Relaxed structures: Imm2 Cu2SnTe3(101) on Fm-3m HfO2(111)

1 cell of Cu2SnTe3(101) on 4 of HfO2(111), with [1-1-1] along [10-1]; the film is strained by −4.3% and −4.5% in the plane and +3.8% along its normal. The learned potential PET-MAD placed the film on the substrate, for up to three pairs of terminations. DFT then relaxed up to 6 Å on each side of the interface, with the rest of the substrate held and the rest of the film rigid, and the same atoms of each slab alone.

The interface (8 Cu, 28 Hf, 56 O, 4 Sn and 12 Te atoms), relaxed in r2SCAN+rVV10:
108
Lattice="7.1247 0 0 -3.5624 6.1702 0 0 0 48" pbc="T T F"
O 0.002 2.056 7.335
O 3.564 2.056 7.335
O -1.779 5.141 7.335
O 1.783 5.141 7.335
Hf 1.778 3.079 8.133
Hf 5.341 3.079 8.133
Hf -0.003 6.164 8.133
Hf 3.559 6.164 8.133
O 1.782 1.027 8.866
O 5.344 1.027 8.866
O 0.001 4.112 8.866
O 3.563 4.112 8.866
O 1.781 3.083 10.267
O 5.344 3.083 10.267
O 0 6.168 10.267
O 3.562 6.168 10.267
Hf 1.775 1.026 11.009
Hf 5.337 1.026 11.009
Hf -0.006 4.111 11.009
Hf 3.556 4.111 11.009
O 0 2.055 11.737
O 3.562 2.055 11.737
O -1.782 5.14 11.737
O 1.781 5.14 11.737
O 1.781 1.028 13.205
O 5.343 1.028 13.205
O 0 4.114 13.205
O 3.562 4.114 13.205
Hf 0 2.057 13.932
Hf 3.562 2.057 13.932
Hf -1.781 5.142 13.932
Hf 1.781 5.142 13.932
O 0 0 14.659
O 3.562 0 14.659
O -1.781 3.085 14.659
O 1.781 3.085 14.659
O 0 2.057 16.113
O 3.562 2.057 16.113
O -1.781 5.142 16.113
O 1.781 5.142 16.113
Hf 0 0 16.84
Hf 3.562 0 16.84
Hf -1.781 3.085 16.84
Hf 1.781 3.085 16.84
O 1.781 1.028 17.568
O 5.343 1.028 17.568
O 0 4.114 17.568
O 3.562 4.114 17.568
O 0 0 19.022
O 3.562 0 19.022
O -1.781 3.085 19.022
O 1.781 3.085 19.022
Hf 1.781 1.028 19.749
Hf 5.343 1.028 19.749
Hf 0 4.114 19.749
Hf 3.562 4.114 19.749
O 0 2.057 20.476
O 3.562 2.057 20.476
O -1.781 5.142 20.476
O 1.781 5.142 20.476
O 1.807 1.128 21.945
O 0.061 4.08 21.88
O 5.308 1.045 22.017
O 3.487 4.042 21.951
Hf 3.552 2.06 22.63
Hf -1.767 5.13 22.646
Hf -0.017 2.06 22.71
Hf 1.769 5.153 22.709
O -3.47 6.125 23.305
O -1.719 3.2 23.401
O -0.077 6.058 23.405
O 1.658 3.151 23.585
O 3.676 1.993 24.661
O -0.23 1.887 24.906
O 1.822 5.427 24.885
O -1.781 5.128 24.998
Hf 3.575 0.084 25.572
Hf 5.258 3.022 25.581
Hf 1.735 3.106 25.637
Hf -3.439 6.097 25.609
O 1.839 1.168 26.239
O 3.451 3.984 26.257
O 0.089 4.092 26.409
O 4.861 1.297 26.704
Cu 0.354 3.953 28.486
Cu 4.211 1.738 28.591
Sn -3.327 5.936 28.559
Te 1.758 2.007 29.401
Te -1.896 3.794 29.652
Te 1.383 5.863 29.852
Sn 1.507 1.804 32.24
Cu -1.879 3.924 32.175
Cu 1.529 5.99 32.338
Te 2.899 4.065 33.125
Te -1.02 1.867 33.352
Te -0.73 5.835 33.368
Cu -0.848 1.991 35.872
Cu -0.73 6.036 35.898
Sn 2.709 3.887 35.962
Te 0.467 0.021 36.799
Te 4.045 1.756 37.001
Te 0.19 3.976 36.994
Cu 3.94 1.944 39.535
Cu 0.405 3.977 39.529
Sn -3.174 6.049 39.709
Te 1.673 2.097 40.65
Te -1.882 3.823 40.612
Te 1.376 6.05 40.606

The strained slab of Imm2 Cu2SnTe3(101) alone (8 Cu, 4 Sn and 12 Te atoms), relaxed in r2SCAN+rVV10:
24
Lattice="7.1247 0 0 -3.5624 6.1702 0 0 0 25.92" pbc="T T F"
Sn -3.276 5.822 6.583
Cu 3.984 1.892 7.936
Cu 0.364 3.975 7.934
Te 1.547 1.845 7.992
Te 1.639 5.999 8.35
Te -2.028 4.006 8.366
Sn 1.501 1.769 10.858
Cu -1.925 3.972 10.899
Cu 1.554 6.059 10.881
Te 2.841 4.088 11.739
Te -0.985 1.901 11.986
Te -0.695 5.869 12.002
Cu -0.813 2.025 14.506
Cu -0.695 6.07 14.531
Sn 2.744 3.921 14.595
Te 0.503 0.056 15.433
Te 4.08 1.79 15.635
Te 0.225 4.01 15.628
Cu 3.976 1.978 18.168
Cu 0.44 4.011 18.163
Sn -3.138 6.083 18.343
Te -1.847 3.857 19.245
Te 1.411 6.084 19.24
Te 1.708 2.131 19.283
